Relaxed structures from a DFT study of randomly placed P atoms on Si sites in NiSi (Pnma); 12.0 per 100 lattice sites, or 24% of the Si sites

They can include metastable forms, forms that only their symmetry keeps from distorting, and reference structures, such as a clean host or a free molecule. Many lattices were held, and may come from another functional. Learned potentials proposed many of the starting structures, and made any amorphous part.

A periodic cell (96 Ni, 23 P and 73 Si atoms), relaxed in PBEsol with the lattice free:
192
Lattice="0.0011 6.6808 -11.0982 -10.2086 -6.6774 -5.5461 -10.2083 6.676 5.5472" pbc="T T T"
Ni -10.272 -0.838 -14.91
Si -11.839 0.811 -14.339
P -13.694 2.489 -13.446
Si -8.541 2.501 -13.446
Ni -5.037 4.153 -12.856
Ni -10.182 0.892 -12.779
Ni -10.184 4.109 -12.821
Ni -15.25 4.153 -12.844
Ni -12.718 0.882 -12.152
Ni -12.721 4.125 -12.172
Ni -7.608 4.156 -12.159
Ni -7.618 0.822 -12.13
Si -11.147 -0.847 -11.6
Si -6.016 2.514 -11.556
Si -16.224 5.817 -11.585
Si -11.12 5.835 -11.598
Si -6.019 5.846 -11.621
P -11.165 2.523 -11.545
Si -9.324 -2.504 -10.638
Si -14.387 0.85 -10.62
P -9.239 0.805 -10.646
Si -14.427 4.181 -10.644
Si -9.278 4.181 -10.637
Si -4.184 4.163 -10.635
Ni -12.822 -0.823 -10.063
Ni -7.741 2.48 -10.076
Ni -17.907 5.825 -10.065
Ni -2.605 5.832 -10.057
Ni -7.702 5.87 -10.089
Ni -7.673 -0.879 -10.048
Ni -12.772 2.565 -10.011
Ni -12.797 5.807 -10.041
Ni -10.229 -0.771 -9.404
Ni -10.268 2.449 -9.412
Ni -5.167 2.516 -9.361
Ni -10.272 5.827 -9.379
Ni -5.147 5.832 -9.385
Ni -15.316 5.906 -9.398
Ni -10.25 -4.168 -9.349
Ni -15.339 2.501 -9.347
Si -11.81 -2.469 -8.843
Si -11.885 0.812 -8.781
Si -6.738 0.846 -8.786
Si -16.899 4.212 -8.818
P -11.785 4.201 -8.779
Si -6.77 4.169 -8.833
Si -1.649 4.168 -8.779
Si -16.976 7.491 -8.783
Si -11.838 7.51 -8.788
Si -6.731 7.489 -8.797
P -13.701 2.479 -7.876
Si -8.589 2.482 -7.869
Si -3.466 2.511 -7.865
Si -18.79 5.845 -7.866
Si -8.558 5.841 -7.888
P -8.554 9.168 -7.887
Si -13.724 -0.845 -7.837
Si -8.581 -0.819 -7.841
Si -13.661 5.84 -7.827
Si -3.469 5.821 -7.844
P -13.75 9.135 -7.847
Ni -10.19 0.815 -7.266
Ni -15.281 0.888 -7.26
Ni -10.18 4.19 -7.277
Ni -5.111 4.174 -7.25
Ni -10.137 7.523 -7.285
Ni -5.054 7.508 -7.267
Ni -10.159 10.846 -7.297
Ni -10.194 -2.501 -7.233
Ni -5.068 0.882 -7.25
Ni -15.251 4.155 -7.246
Ni -15.28 7.473 -7.248
Ni -12.701 -2.548 -6.621
Ni -7.623 -2.483 -6.588
Ni -7.592 0.844 -6.584
Ni -12.737 0.867 -6.605
Ni -17.788 4.15 -6.607
Ni -12.713 4.112 -6.639
Ni -7.618 4.161 -6.591
Ni -2.52 4.154 -6.585
Ni -7.604 7.532 -6.604
Ni -12.734 7.565 -6.597
Ni -12.725 10.772 -6.642
Ni -7.64 10.854 -6.635
P -11.115 -4.189 -5.974
P -11.167 -0.825 -6.023
Si -6.005 -0.822 -5.994
P -16.213 2.515 -5.955
Si -11.091 2.5 -5.999
P -6.026 2.505 -5.976
P -16.229 5.822 -6.007
Si -11.148 5.88 -6.028
P -6.042 5.868 -6.018
Si -11.085 9.171 -5.971
Si -6.023 9.202 -5.989
Si -11.161 12.507 -6.033
Si -9.298 -5.865 -5.061
Si -14.362 -2.469 -5.058
Si -14.425 0.848 -5.064
Si -9.294 0.833 -5.095
Si -4.163 0.806 -5.062
Si -14.32 4.158 -5.053
P -9.301 4.186 -5.133
Si -4.188 4.185 -5.087
Si -9.294 7.514 -5.066
Si -9.313 10.865 -5.089
Si -9.269 -2.497 -5.041
Si -14.413 7.518 -5.045
Ni -12.796 -4.193 -4.506
Ni -7.701 -4.202 -4.526
Ni -12.764 -0.772 -4.495
Ni -7.716 -0.814 -4.499
Ni -12.777 2.454 -4.477
Ni -7.694 2.532 -4.507
Ni -2.613 2.513 -4.498
Ni -17.877 2.557 -4.478
Ni -7.691 5.823 -4.519
Ni -12.81 5.872 -4.516
Ni -12.798 9.169 -4.493
Ni -7.707 9.208 -4.481
Ni -10.271 -4.177 -3.837
Ni -15.357 -0.825 -3.822
Ni -10.277 -0.822 -3.829
Ni -5.148 -0.825 -3.798
Ni -15.378 2.543 -3.811
Ni -10.226 2.541 -3.823
Ni -5.139 2.513 -3.824
Ni -15.381 5.801 -3.838
Ni -10.226 5.8 -3.83
Ni -5.163 5.843 -3.847
Ni -10.227 9.196 -3.785
Si -11.859 -2.508 -3.255
Si -6.732 -2.517 -3.272
Si -1.629 0.832 -3.277
Si -6.749 7.51 -3.257
Si -16.947 0.83 -3.236
Si -6.749 0.831 -3.246
P -11.83 0.854 -3.191
P -16.972 4.18 -3.169
Si -11.877 4.196 -3.228
Si -6.735 4.186 -3.21
Si -11.816 7.499 -3.238
P -3.453 2.512 -2.374
Si -8.592 -0.852 -2.283
Si -13.663 -0.843 -2.31
Si -3.476 -0.816 -2.266
Si -18.784 2.515 -2.284
Si -13.679 2.536 -2.31
P -8.57 2.511 -2.348
Si -8.542 5.843 -2.264
Si -13.703 5.869 -2.295
P -8.568 9.21 -2.337
Ni -15.251 0.825 -1.719
Ni -10.173 0.87 -1.743
Ni -5.059 0.914 -1.722
Ni -5.047 4.096 -1.701
Ni -15.3 4.17 -1.739
Ni -10.137 4.151 -1.743
Ni -10.123 7.538 -1.731
Ni -10.139 10.842 -1.739
Ni -17.832 0.801 -1.054
Ni -7.621 0.893 -1.059
Ni -2.503 0.895 -1.07
Ni -7.598 7.593 -1.052
Ni -12.722 0.856 -1.048
Ni -7.587 4.104 -1.037
Ni -12.724 4.19 -1.042
Ni -12.707 7.518 -1.037
Si -16.239 2.483 -0.479
Si -11.099 5.847 -0.496
Si -6.041 5.839 -0.499
Si -11.122 9.185 -0.45
Si -11.132 2.532 -0.429
P -6.01 2.493 -0.389
P -14.34 0.827 0.43
Si -9.302 4.171 0.437
Si -9.329 0.839 0.467
Si -4.187 0.801 0.459
Si -14.441 4.185 0.45
Si -9.28 7.529 0.482
Ni -12.819 2.549 1.101
Ni -7.685 2.496 1.061
Ni -12.776 5.788 1.068
Ni -7.709 5.831 1.057
Ni -15.328 2.433 1.71
Ni -5.123 2.492 1.727
Ni -10.232 5.827 1.745
Ni -10.252 2.527 1.767
P -11.814 4.186 2.329
Si -6.723 4.179 2.299
P -8.584 5.86 3.226
Ni -10.174 7.524 3.833

A periodic cell (96 Ni, 23 P and 73 Si atoms), relaxed in PBEsol with the lattice free:
192
Lattice="-0.0019 -0.0059 -11.1131 -10.1921 -9.9976 -0.0069 -10.1903 9.9956 0.0033" pbc="T T T"
P -14.37 -5.825 -10.714
P -9.242 -5.798 -10.657
P -14.341 0.829 -10.688
Si -14.393 4.146 -10.659
Si -9.308 4.144 -10.659
Si -14.38 -2.504 -10.638
Si -9.288 -2.496 -10.647
Si -4.167 -2.511 -10.65
Si -19.479 0.826 -10.615
Si -9.273 0.848 -10.643
Si -4.182 0.836 -10.628
P -9.203 7.478 -10.629
Ni -12.764 -7.453 -10.07
Ni -7.707 -7.476 -10.072
Ni -7.707 -4.191 -10.073
Ni -17.886 -0.861 -10.073
Ni -7.698 -0.84 -10.079
Ni -2.59 -0.838 -10.071
Ni -7.677 2.559 -10.06
Ni -12.751 5.786 -10.069
Ni -12.779 -4.203 -9.986
Ni -12.782 -0.831 -10.037
Ni -12.78 2.493 -10.031
Ni -7.688 5.772 -10.028
Ni -10.238 -7.425 -9.425
Ni -15.319 -4.232 -9.384
Ni -10.259 -4.203 -9.385
Ni -5.138 -4.175 -9.394
Ni -5.142 -0.851 -9.383
Ni -15.312 -0.778 -9.421
Ni -10.272 -0.827 -9.382
Ni -15.316 2.43 -9.405
Ni -10.283 2.503 -9.373
Ni -5.132 2.572 -9.42
Ni -10.235 5.858 -9.417
Ni -10.22 9.085 -9.401
Si -6.719 0.841 -8.853
Si -6.692 -5.846 -8.798
Si -16.883 -2.499 -8.812
P -11.79 -2.5 -8.817
Si -6.736 -2.511 -8.82
Si -16.96 0.828 -8.795
P -11.834 0.83 -8.765
Si -1.603 0.81 -8.821
P -11.835 4.164 -8.772
Si -11.861 7.507 -8.784
P -11.816 -5.859 -8.749
P -6.741 4.148 -8.741
Si -8.549 -7.468 -7.87
P -13.745 -4.17 -7.859
Si -8.558 -4.165 -7.872
Si -18.755 -0.875 -7.865
Si -13.671 -0.841 -7.853
Si -8.547 -0.839 -7.874
Si -13.686 2.523 -7.856
Si -8.598 2.504 -7.869
Si -3.437 2.474 -7.892
Si -13.639 5.841 -7.907
Si -8.552 5.829 -7.859
Si -3.49 -0.847 -7.845
Ni -10.129 -9.15 -7.304
Ni -10.173 -5.823 -7.287
Ni -5.065 -2.557 -7.266
Ni -15.221 -2.513 -7.28
Ni -10.178 -2.505 -7.303
Ni -15.251 0.831 -7.278
Ni -10.177 0.803 -7.314
Ni -5.065 0.874 -7.298
Ni -10.192 4.21 -7.287
Ni -10.166 7.454 -7.255
Ni -5.068 4.105 -7.234
Ni -15.235 4.229 -7.228
Ni -12.71 -2.561 -6.657
Ni -12.737 -5.78 -6.641
Ni -7.58 -5.806 -6.589
Ni -17.788 -2.525 -6.598
Ni -7.595 -2.51 -6.598
Ni -17.814 0.817 -6.602
Ni -12.713 0.843 -6.617
Ni -2.497 0.835 -6.621
Ni -7.585 0.855 -6.629
Ni -12.699 4.174 -6.603
Ni -7.579 4.153 -6.602
Ni -12.687 7.461 -6.587
Si -0.928 -0.826 -6.063
Si -16.224 2.501 -6.054
Si -11.125 -7.492 -6.043
Si -11.079 -4.16 -5.975
P -6.056 -4.14 -6.004
Si -16.213 -0.854 -6.032
Si -11.121 -0.857 -6.013
Si -6.002 -0.836 -6.041
Si -11.083 2.48 -6.017
P -6.038 2.454 -6.006
P -11.096 5.837 -5.967
Si -6.002 5.842 -5.989
P -14.385 0.834 -5.154
P -14.313 -5.841 -5.104
Si -9.294 -5.848 -5.079
Si -14.353 -2.479 -5.064
Si -9.285 -2.48 -5.076
Si -4.158 -2.463 -5.058
P -19.458 0.828 -5.145
Si -9.273 0.83 -5.119
Si -4.189 0.808 -5.11
P -14.305 4.132 -5.086
Si -9.276 4.129 -5.102
Si -9.28 7.518 -5.074
Ni -7.695 -7.528 -4.526
Ni -12.798 -4.196 -4.492
Ni -7.675 -4.174 -4.52
Ni -17.892 -0.802 -4.502
Ni -12.795 -0.766 -4.493
Ni -7.688 -0.823 -4.516
Ni -2.555 -0.783 -4.481
Ni -12.798 2.449 -4.502
Ni -7.658 2.493 -4.522
Ni -2.6 2.459 -4.502
Ni -12.777 5.83 -4.53
Ni -7.685 5.824 -4.495
Ni -10.24 -7.579 -3.857
Ni -5.13 -4.221 -3.886
Ni -15.305 2.487 -3.865
Ni -5.119 2.531 -3.878
Ni -15.294 -4.222 -3.829
Ni -10.242 -4.166 -3.809
Ni -15.311 -0.767 -3.846
Ni -10.255 -0.8 -3.821
Ni -5.139 -0.823 -3.818
Ni -10.253 2.48 -3.82
Ni -10.219 5.809 -3.841
Ni -10.236 9.228 -3.846
Si -11.777 -5.866 -3.266
Si -16.877 -2.475 -3.293
Si -11.825 -2.49 -3.279
Si -6.72 -2.503 -3.253
Si -11.799 7.508 -3.25
Si -6.751 -5.863 -3.241
Si -16.915 0.842 -3.203
P -11.816 0.843 -3.202
Si -6.725 0.835 -3.231
P -1.648 0.836 -3.198
Si -11.841 4.152 -3.248
Si -6.735 4.152 -3.224
P -13.631 -4.168 -2.356
P -8.553 5.821 -2.387
Si -8.541 -7.51 -2.329
Si -8.56 -4.165 -2.324
Si -18.777 -0.823 -2.29
Si -13.661 -0.846 -2.301
Si -8.551 -0.843 -2.311
Si -3.466 -0.848 -2.283
Si -13.656 2.52 -2.3
Si -8.56 2.5 -2.302
Si -3.474 2.492 -2.32
Si -13.658 5.829 -2.332
Ni -10.184 -9.116 -1.715
Ni -10.164 -5.879 -1.679
Ni -15.232 -2.544 -1.74
Ni -10.15 -2.505 -1.744
Ni -5.043 -2.518 -1.744
Ni -15.22 0.835 -1.704
Ni -10.166 0.819 -1.742
Ni -5.041 0.85 -1.729
Ni -15.25 4.16 -1.739
Ni -10.14 4.214 -1.744
Ni -5.024 4.203 -1.728
Ni -10.136 7.415 -1.678
Ni -12.697 -5.813 -1.066
Ni -12.716 -2.539 -1.08
Ni -12.701 0.839 -1.051
Ni -7.62 4.23 -1.067
Ni -7.638 7.432 -1.077
Ni -7.631 -5.826 -1.041
Ni -7.597 -2.512 -1.048
Ni -17.794 0.833 -1.022
Ni -7.598 0.83 -1.041
Ni -2.494 0.848 -1.047
Ni -12.679 4.172 -1.049
Ni -12.66 7.471 -1.045
P -11.151 -7.506 -0.454
Si -6.003 -4.166 -0.468
Si -11.107 -4.148 -0.469
Si -16.226 -0.87 -0.508
Si -11.119 -0.863 -0.48
Si -6.002 -0.841 -0.478
Si -0.907 -0.848 -0.479
Si -16.216 2.505 -0.478
Si -11.091 2.508 -0.485
Si -6.033 2.523 -0.51
P -11.145 5.791 -0.454
Si -6 5.833 -0.436

A periodic cell (96 Ni, 23 P and 73 Si atoms), relaxed in PBEsol with the lattice free:
192
Lattice="5.0884 -0.0056 -11.0888 10.1776 6.6798 5.5479 5.0907 -13.358 -0.0053" pbc="T T T"
Si 5.999 -2.511 -10.61
Ni 7.64 -7.577 -10.047
Ni 7.574 -4.174 -10.049
Ni 7.559 -0.795 -10.015
Ni 10.141 -10.883 -9.397
Ni 10.131 -7.524 -9.373
Ni 10.118 -4.21 -9.383
Ni 5.074 -0.78 -9.36
P 8.59 -9.202 -8.77
P 13.644 -9.174 -8.754
Si 8.519 -5.843 -8.788
Si 8.55 -2.511 -8.812
Si 8.597 0.852 -8.797
P 11.731 -10.884 -7.851
Si 6.718 -7.528 -7.864
Si 11.797 -4.201 -7.886
P 6.72 -0.814 -7.873
Si 11.837 -0.831 -7.855
Si 11.814 -7.503 -7.841
Si 6.71 -4.179 -7.814
Ni 15.283 -9.204 -7.284
Ni 10.216 -5.858 -7.269
Ni 10.22 -2.496 -7.278
Ni 5.154 -2.439 -7.257
Ni 10.237 0.827 -7.268
Ni 10.214 -9.19 -7.234
Ni 15.301 -5.796 -7.243
Ni 5.118 0.818 -7.218
Ni 12.733 -9.255 -6.636
Ni 7.727 -9.2 -6.616
Ni 7.692 -5.887 -6.594
Ni 12.797 -5.83 -6.6
Ni 12.75 -2.536 -6.575
Ni 7.667 -2.444 -6.616
Ni 12.781 0.829 -6.576
Ni 7.635 0.852 -6.615
Ni 12.774 4.174 -6.574
Si 9.222 -4.16 -6.063
P 9.268 -10.873 -5.966
P 9.289 -7.496 -5.997
Si 14.35 -7.532 -6.022
P 14.355 -4.166 -5.991
P 4.158 -0.847 -5.969
Si 9.259 -0.809 -6.018
Si 14.349 -0.847 -6.011
Si 9.29 2.472 -5.986
Si 14.381 2.501 -6.023
Si 14.343 5.834 -6
Si 6.034 -9.164 -5.095
Si 5.971 -5.844 -5.098
Si 11.122 -5.823 -5.082
Si 6.041 -2.524 -5.055
P 11.059 -2.517 -5.143
Si 16.189 -2.504 -5.115
Si 11.07 4.173 -5.077
Si 11.122 -9.187 -5.037
Si 16.197 -5.829 -5.034
Si 6.007 0.811 -5.014
Si 11.11 0.825 -5.046
Si 16.191 0.795 -5.036
Ni 7.589 -10.883 -4.52
Ni 7.642 -7.457 -4.509
Ni 12.67 -7.511 -4.514
Ni 17.76 -7.531 -4.505
Ni 7.6 -4.229 -4.472
Ni 12.698 -4.113 -4.504
Ni 17.787 -4.122 -4.498
Ni 2.521 -0.874 -4.462
Ni 12.661 -0.912 -4.484
Ni 7.587 -0.837 -4.494
Ni 7.588 2.475 -4.505
Ni 12.686 2.521 -4.513
Ni 10.135 -4.133 -3.856
Ni 10.117 -10.857 -3.832
Ni 5.034 -7.525 -3.823
Ni 10.123 -7.5 -3.836
Ni 15.203 -7.508 -3.819
Ni 5.032 -4.161 -3.818
Ni 15.203 -4.139 -3.828
Ni 5.012 -0.861 -3.806
Ni 10.146 -0.907 -3.84
Ni 15.2 -0.892 -3.814
Ni 10.134 2.501 -3.802
Ni 15.229 2.493 -3.812
Si 13.622 -9.193 -3.261
Si 8.578 0.81 -3.254
Si 13.628 0.827 -3.279
Si 13.664 4.18 -3.254
Si 8.53 -9.191 -3.239
Si 18.686 -5.854 -3.244
P 8.58 -5.825 -3.218
Si 13.621 -5.847 -3.24
P 3.486 -2.534 -3.214
Si 8.512 -2.508 -3.23
P 13.626 -2.502 -3.177
Si 3.447 0.838 -3.194
Si 6.724 -10.831 -2.303
Si 6.745 -7.5 -2.333
Si 11.8 -7.507 -2.305
Si 16.89 -7.54 -2.323
Si 6.681 -4.168 -2.278
Si 11.808 -4.175 -2.322
Si 16.897 -4.178 -2.319
P 1.597 -0.816 -2.329
Si 6.723 -0.825 -2.287
Si 11.782 -0.811 -2.298
Si 6.723 2.474 -2.331
Si 11.834 2.508 -2.309
Ni 10.234 -9.215 -1.729
Ni 5.111 -9.138 -1.741
Ni 5.116 -5.893 -1.723
Ni 15.321 -5.852 -1.731
Ni 10.197 -5.809 -1.718
Ni 5.103 -2.487 -1.732
Ni 10.202 -2.513 -1.668
Ni 15.308 -2.509 -1.745
Ni 5.132 0.833 -1.707
Ni 15.305 0.812 -1.748
Ni 10.212 0.855 -1.672
Ni 10.2 4.142 -1.715
Ni 7.682 -9.162 -1.058
Ni 7.698 -5.833 -1.061
Ni 12.744 -2.498 -1.056
Ni 2.574 -2.444 -1.086
Ni 12.752 -9.211 -1.043
Ni 17.858 -5.855 -1.024
Ni 12.755 -5.827 -1.044
Ni 7.706 -2.513 -1.023
Ni 2.545 0.788 -1.028
Ni 12.765 0.821 -1.045
Ni 7.71 0.851 -1.024
Ni 12.791 4.19 -1.042
Si 9.217 -10.874 -0.484
Si 9.281 -7.533 -0.49
Si 14.332 -7.515 -0.491
Si 4.142 -4.184 -0.495
Si 14.367 -4.181 -0.493
P 9.231 -0.814 -0.469
Si 14.365 -0.834 -0.461
Si 14.37 2.503 -0.506
P 4.205 -7.506 -0.432
P 9.245 -4.195 -0.446
Si 4.195 -0.823 -0.412
P 9.269 2.518 -0.426
P 5.99 -12.509 0.424
Si 5.986 -9.171 0.427
P 11.102 -9.187 0.418
P 16.177 -5.846 0.415
P 11.137 -2.512 0.432
Si 6.031 -5.86 0.471
Si 11.099 -5.845 0.504
Si 5.983 -2.509 0.47
Si 5.994 0.847 0.5
Si 11.152 0.851 0.513
Si 11.068 4.167 0.451
Ni 12.656 -7.547 1.04
Ni 7.604 -4.172 1.012
Ni 12.69 -4.138 1.038
Ni 7.621 -0.832 1.033
Ni 7.599 2.535 1.035
Ni 7.575 -10.812 1.101
Ni 7.609 -7.568 1.053
Ni 12.67 -0.915 1.079
Ni 12.701 2.565 1.059
Ni 10.128 -7.571 1.708
Ni 15.259 -7.474 1.703
Ni 15.232 -4.217 1.692
Ni 10.152 -4.102 1.677
Ni 10.161 -0.89 1.679
Ni 10.135 2.5 1.729
Ni 5.039 2.579 1.717
Ni 5.044 -0.841 1.752
Si 13.603 -5.864 2.305
Si 8.579 -5.843 2.271
P 13.716 -2.55 2.282
Si 8.5 -2.511 2.333
Si 8.543 0.841 2.315
Si 13.628 0.831 2.258
Si 8.558 4.194 2.339
Si 11.829 -4.183 3.235
P 11.731 -0.832 3.225
Si 11.789 -7.505 3.269
Si 6.732 2.51 3.256
Si 11.809 2.487 3.274
Ni 15.323 -5.854 3.82
Ni 10.229 -2.538 3.812
Ni 10.24 0.806 3.815
Ni 10.26 4.204 3.813
Ni 12.78 -2.443 4.424
Ni 12.766 -5.834 4.516
Ni 12.764 0.751 4.48
Si 14.346 -4.168 5.038
